Relaxed structures: amorphous Si75La25 oxynitride with 25% N

A learned potential made each cell by melting and quenching, and DFT then relaxed it at 0 K.

A cell of the glass, with its volume free (La9N15O45Si27), relaxed in r2SCAN+rVV10:
96
Lattice="11.0375 0 0 0 11.0375 0 0 0 11.0375" pbc="T T T"
Si 9.308 5.511 0.006
O 7.858 6.239 0.296
N 1.145 2.832 0.489
Si 2.182 4.116 0.511
N 5.058 1.477 0.712
O 8.636 9.787 0.7
N 0.25 10.668 0.739
La 6.283 8.147 0.895
N 2.912 10.556 1.14
N 3.708 3.89 1.27
O 1.971 5.567 1.393
O 4.549 6.565 1.388
O 9.989 5.599 1.506
Si 10.006 10.14 1.619
Si 4.365 0.156 1.66
Si 4.655 2.633 1.888
Si 3.584 5.449 1.965
La 1.267 1.18 2.401
O 8.122 2.651 2.382
La 7.652 4.814 2.398
N 5.413 10.075 2.421
O 9.654 0.447 2.518
O 10.399 8.988 2.743
O 3.817 1.454 2.848
O 5.583 3.4 3.003
O 7.055 7.388 2.981
Si 8.534 1.408 3.249
La 0.278 5.69 3.303
O 1.101 3.276 3.605
O 3.302 5.253 3.564
O 7.307 0.465 3.767
Si 6.11 10.434 3.886
O 9.367 4.636 4.054
O 4.816 7.123 4.38
Si 6.385 7.492 4.431
Si 10.733 8.923 4.389
N 9.33 1.926 4.663
O 1.333 9.104 4.691
Si 3.763 6.048 4.901
O 10.442 7.398 4.875
O 5.085 0.104 5.091
La 4.761 2.547 5.142
N 6.39 9.109 5.107
O 0.705 1.185 5.219
Si 1.195 2.783 5.159
Si 9.512 3.519 5.214
N 9.901 10.119 5.221
O 7.045 6.251 5.278
O 2.402 6.802 5.341
Si 10.174 0.686 5.517
O 2.65 2.822 5.77
O 3.663 9.076 5.843
O 0.014 3.714 5.882
O 4.462 4.972 5.899
Si 2.206 8.368 5.878
Si 5.052 9.799 6.072
N 8.455 3.98 6.437
Si 7.686 5.551 6.607
O 9.625 1.045 7.041
O 6.291 2.119 6.957
La 8.66 8.928 7.045
O 8.732 6.613 7.15
Si 7.298 3.256 7.483
N 1.689 8.247 7.459
N 6.556 4.815 7.646
Si 4.885 5.021 7.574
La 10.93 6.086 7.632
O 2.015 5.268 7.717
O 5.172 10.215 7.669
O 4.496 6.518 7.969
O 6.868 8.353 8.218
O 0.382 10.701 8.155
N 4.202 3.649 8.325
Si 10.13 0.576 8.5
O 10.388 8.32 8.536
Si 0.734 9.145 8.489
Si 2.587 4.04 8.567
O 1.558 2.812 8.695
O 7.775 2.654 8.945
Si 5.836 9.296 8.961
O 8.963 10.634 9.12
La 5.228 1.536 9.415
La 3.024 7.131 9.453
N 10.346 1.864 9.579
O 10.268 5.74 9.793
O 4.76 8.519 9.9
O 1.604 9.161 9.935
O 1.911 0.717 10
Si 0.969 2.069 10.029
O 2.477 4.777 10.086
N 6.48 10.402 10.071
Si 8.864 2.499 10.195
Si 8.04 10.756 10.505
O 8.174 1.265 11.008
O 8.863 3.871 11.009
Si 1.722 10.446 11.02

A cell of the glass, with its volume free (La9N15O45Si27), relaxed in r2SCAN+rVV10:
96
Lattice="10.7816 0 0 0 10.7816 0 0 0 10.7816" pbc="T T T"
Si 9.792 8.984 0.128
La 2.71 5.367 0.224
O 8.233 5.892 0.411
La 6.268 7.596 0.426
Si 7.518 10.673 0.388
O 0.044 5.32 0.483
N 8.117 9.081 0.492
O 2.978 9.739 0.531
O 8.821 0.859 0.555
N 10.772 2.585 0.601
O 4.497 3.772 0.676
O 2.465 1.587 1.121
Si 10.636 4.026 1.491
N 0.107 9.223 1.477
Si 1.886 9.033 1.586
O 6.729 0.388 1.8
N 2.375 7.46 1.833
O 6.677 4.364 1.971
Si 8.084 5.229 1.955
Si 5.004 4.28 2.109
O 5.49 8.891 2.142
O 1.28 4.355 2.278
N 4.551 5.938 2.262
N 9.258 4.141 2.4
Si 2.742 0.885 2.552
O 4.332 0.56 2.673
Si 5.616 10.364 2.714
N 1.901 10.254 2.822
O 7.681 6.519 2.89
Si 3.317 6.845 3.039
Si 0.194 10.119 3.033
La 7.826 2.282 3.276
N 9.863 0.504 3.437
N 4.901 3.53 3.623
Si 1.022 5.259 3.647
O 10.74 6.417 3.682
N 2.46 2.036 3.764
O 2.504 5.783 4.055
O 4.001 7.694 4.336
O 6.161 10.505 4.3
La 5.854 5.836 4.402
Si 3.883 2.615 4.539
La 9.098 7.657 4.527
O 0.335 9.134 4.463
O 0.605 4.104 4.725
Si 1.414 2.715 4.926
O 7.375 4.201 4.9
Si 9.799 0.851 5.099
O 8.497 1.745 5.311
O 4.647 1.52 5.5
O 0.447 1.603 5.553
Si 5.306 0.05 5.669
O 2.819 3.257 5.764
O 6.966 7.778 5.818
O 4.088 9.783 5.843
Si 3.598 8.24 5.851
O 9.167 5.769 6.016
O 9.709 10.31 6.08
O 2.007 8.228 6.184
Si 0.488 9.261 6.151
Si 8.008 4.696 6.295
O 10.323 8.077 6.782
O 6.665 5.483 7.022
N 4.545 7.251 7.008
O 6.097 0.004 7.114
La 0.594 5.971 7.104
Si 6.333 7.125 7.162
O 1.071 10.408 7.265
O 8.397 3.533 7.353
O 0.482 3.583 7.411
La 2.751 2.115 7.904
La 8.278 9.616 8.011
Si 9.841 3.578 8.193
N 4.997 2.184 8.456
O 6.891 7.739 8.536
Si 3.974 6.783 8.58
Si 5.51 0.606 8.655
O 2.474 6.203 8.659
N 9.773 5.142 8.85
Si 0.767 10.252 8.886
O 4.034 10.571 8.903
O 9.719 2.139 8.995
O 1.839 9.046 9.185
O 4.908 5.753 9.423
La 6.227 3.767 9.497
N 10.06 9.944 9.494
O 1.402 0.856 9.586
N 6.697 0.085 9.709
O 4.165 8.055 9.672
Si 3.286 9.424 9.774
O 2.175 3.264 9.897
O 10.053 7.497 10.215
Si 9.671 5.942 10.277
Si 9.295 2.187 10.575
Si 1.482 2.065 10.741
O 8.078 3.212 10.677

A cell of the glass, with its volume free (La9N15O45Si27), relaxed in r2SCAN+rVV10:
96
Lattice="10.7752 0 0 0 10.7752 0 0 0 10.7752" pbc="T T T"
Si 4.734 8.351 0.021
O 7.483 4.949 0.215
La 2.09 6.414 0.185
Si 9.9 8.771 0.171
N 5.622 6.885 0.27
N 7.598 1.456 0.549
Si 1.994 1.173 0.721
N 3.945 4.821 0.7
O 3.351 0.284 0.909
Si 3.921 3.182 0.973
N 9.636 3.56 1.085
N 8.944 9.749 1.144
O 2.377 2.653 1.227
O 0.264 8.029 1.241
O 5.219 9.319 1.333
Si 8.686 0.549 1.373
O 0.756 0.715 1.645
Si 4.755 5.923 1.695
La 7.394 7.89 1.801
O 5.03 2.637 1.948
Si 4.062 10.238 2.128
La 7.182 3.312 2.281
O 0.274 5.671 2.279
N 3.508 6.811 2.354
Si 10.238 4.197 2.499
N 6.083 5.598 2.716
Si 0.083 7.251 2.675
N 9.261 1.213 2.87
O 2.93 9.399 2.908
Si 0.206 1.416 3.006
O 0.467 3.038 3.193
O 4.72 0.323 3.309
O 9.421 7.679 3.404
Si 2.908 7.845 3.477
N 9.015 4.457 3.593
O 1.25 7.676 3.681
O 8.224 9.811 3.903
O 6.955 1.345 4.025
Si 8.421 0.645 4.257
O 0.81 0.768 4.341
O 6.056 7.655 4.315
Si 5.95 5.96 4.358
Si 5.514 0.804 4.643
Si 9.075 8.664 4.729
O 3.358 7.933 5.028
Si 8.806 4.996 5.128
O 4.818 5.324 5.279
O 7.257 5.509 5.28
O 5.883 10.156 5.428
O 9.789 6.29 5.51
Si 6.282 8.602 5.624
O 10.262 9.181 5.631
O 8.997 0.928 5.707
N 4.97 1.992 5.662
O 2.427 3.604 5.674
La 1.845 9.77 5.85
La 0.252 2.487 5.945
O 7.907 8.397 5.886
Si 3.463 2.488 6.236
O 8.919 3.863 6.289
La 3.002 5.887 6.477
O 2.545 1.22 6.64
O 1.218 7.509 6.672
Si 10.678 6.643 6.817
O 5.652 8.045 6.985
La 6.645 3.568 7.191
O 0.476 5.135 7.243
O 3.615 9.658 7.521
O 0.266 0.448 7.562
O 4.022 3.125 7.71
La 9.076 9.95 7.741
O 9.676 7.296 7.934
Si 4.455 8.39 8.044
N 6.912 1.119 8.429
O 3.655 7.073 8.38
O 0.299 2.849 8.483
La 4.605 0.734 8.606
Si 0.649 4.445 8.746
O 7.514 6.142 8.787
Si 0.251 1.261 8.959
N 5.374 4.748 8.979
Si 3.863 4.004 9.196
N 2.256 4.649 9.18
Si 9.034 6.587 9.272
O 8.284 3.233 9.358
O 5.267 9.04 9.385
O 9.509 1.003 9.516
N 10.085 5.209 9.615
O 10.547 9.343 9.606
Si 7.917 1.638 9.666
O 1.517 1.043 9.947
Si 6.367 5.697 9.925
O 4.073 2.617 10.144
Si 8.96 4.205 10.523
N 8.801 7.512 10.628
O 3.155 8.364 10.763

A cell of the glass, with its volume free (La9N15O45Si27), relaxed in r2SCAN+rVV10:
96
Lattice="10.954 0 0 0 10.954 0 0 0 10.954" pbc="T T T"
La 8.334 0.189 0.117
O 1.191 5.283 0.189
O 3.844 1.242 0.702
Si 10.77 5.986 0.665
O 10.935 7.578 0.685
Si 10.259 9.049 0.74
La 1.253 1.301 0.944
Si 3.869 10.569 1.015
N 5.523 3.232 1.224
O 3.175 6.692 1.171
O 8.733 9.144 1.355
O 5.491 10.4 1.424
O 0.192 10.157 1.525
N 7.967 4.352 1.701
Si 4.226 2.344 1.892
La 6.723 7.978 2.036
O 7.567 1.051 2.193
N 2.794 3.076 2.245
Si 6.295 4.386 2.247
O 10.472 5.478 2.195
N 5.553 5.867 2.259
O 2.921 10.37 2.287
Si 4.008 6.462 2.577
Si 6.194 0.349 2.676
O 10.931 1.697 2.716
Si 9.105 4.915 2.822
O 4.342 7.944 3.175
N 5.053 1.525 3.266
O 3.049 5.527 3.54
Si 2.663 3.947 3.684
O 9.532 3.654 3.777
N 8.206 6.102 3.752
O 9.977 8.424 3.761
N 6.568 10.164 3.831
Si 10.834 2.642 4.028
N 6.352 3.906 3.997
La 0.352 10.271 4.111
N 1.261 3.419 4.514
La 3.853 9.795 4.455
La 8.018 1.739 4.607
Si 5.161 2.696 4.616
Si 9.161 7.364 4.592
Si 7.168 5.201 4.834
O 2.308 0.733 4.854
N 3.625 3.21 5.017
N 10.256 1.529 5.191
Si 7.112 9.722 5.326
O 10.112 6.357 5.443
O 1.937 8.937 5.427
Si 2.213 2.239 5.454
N 8.014 8.245 5.558
O 6.284 6.215 5.789
O 5.976 2.083 5.878
O 8.208 4.505 5.97
O 5.734 8.997 6.056
O 7.686 10.92 6.233
Si 6.648 7.674 6.517
Si 9.638 5.329 6.593
O 10.801 10.479 6.736
Si 10.815 1.137 6.773
O 10.725 4.211 6.849
O 2.966 7.077 6.902
Si 1.86 8.289 6.935
N 1.367 2.096 6.98
O 0.445 7.726 7.401
Si 1.019 3.615 7.718
O 2.251 4.621 7.749
O 9.065 6.07 7.864
O 9.759 1.656 7.965
O 4.733 5.469 8.04
Si 3.211 5.927 8.02
La 9.561 8.703 7.995
La 6.088 1.128 8.068
N 6.984 7.633 8.128
O 2.341 9.381 8.077
La 6.874 5.052 8.166
O 4.118 0.322 8.445
O 4.745 8.761 8.911
Si 3.577 9.859 8.978
O 0.39 3.339 9.209
O 5.547 2.988 9.336
Si 6.309 8.633 9.32
O 7.011 10.173 9.269
Si 9.942 2.493 9.392
O 2.73 6.571 9.459
N 8.485 3.221 9.806
O 9.962 9.542 10.152
O 6.639 4.976 10.549
O 10.285 1.422 10.578
Si 5.286 3.916 10.62
O 3.798 4.562 10.647
O 3.238 9.963 10.611
O 9.415 5.565 10.797
O 6.476 8.077 10.811
Si 8.216 4.426 10.948
Si 2.735 5.786 10.869
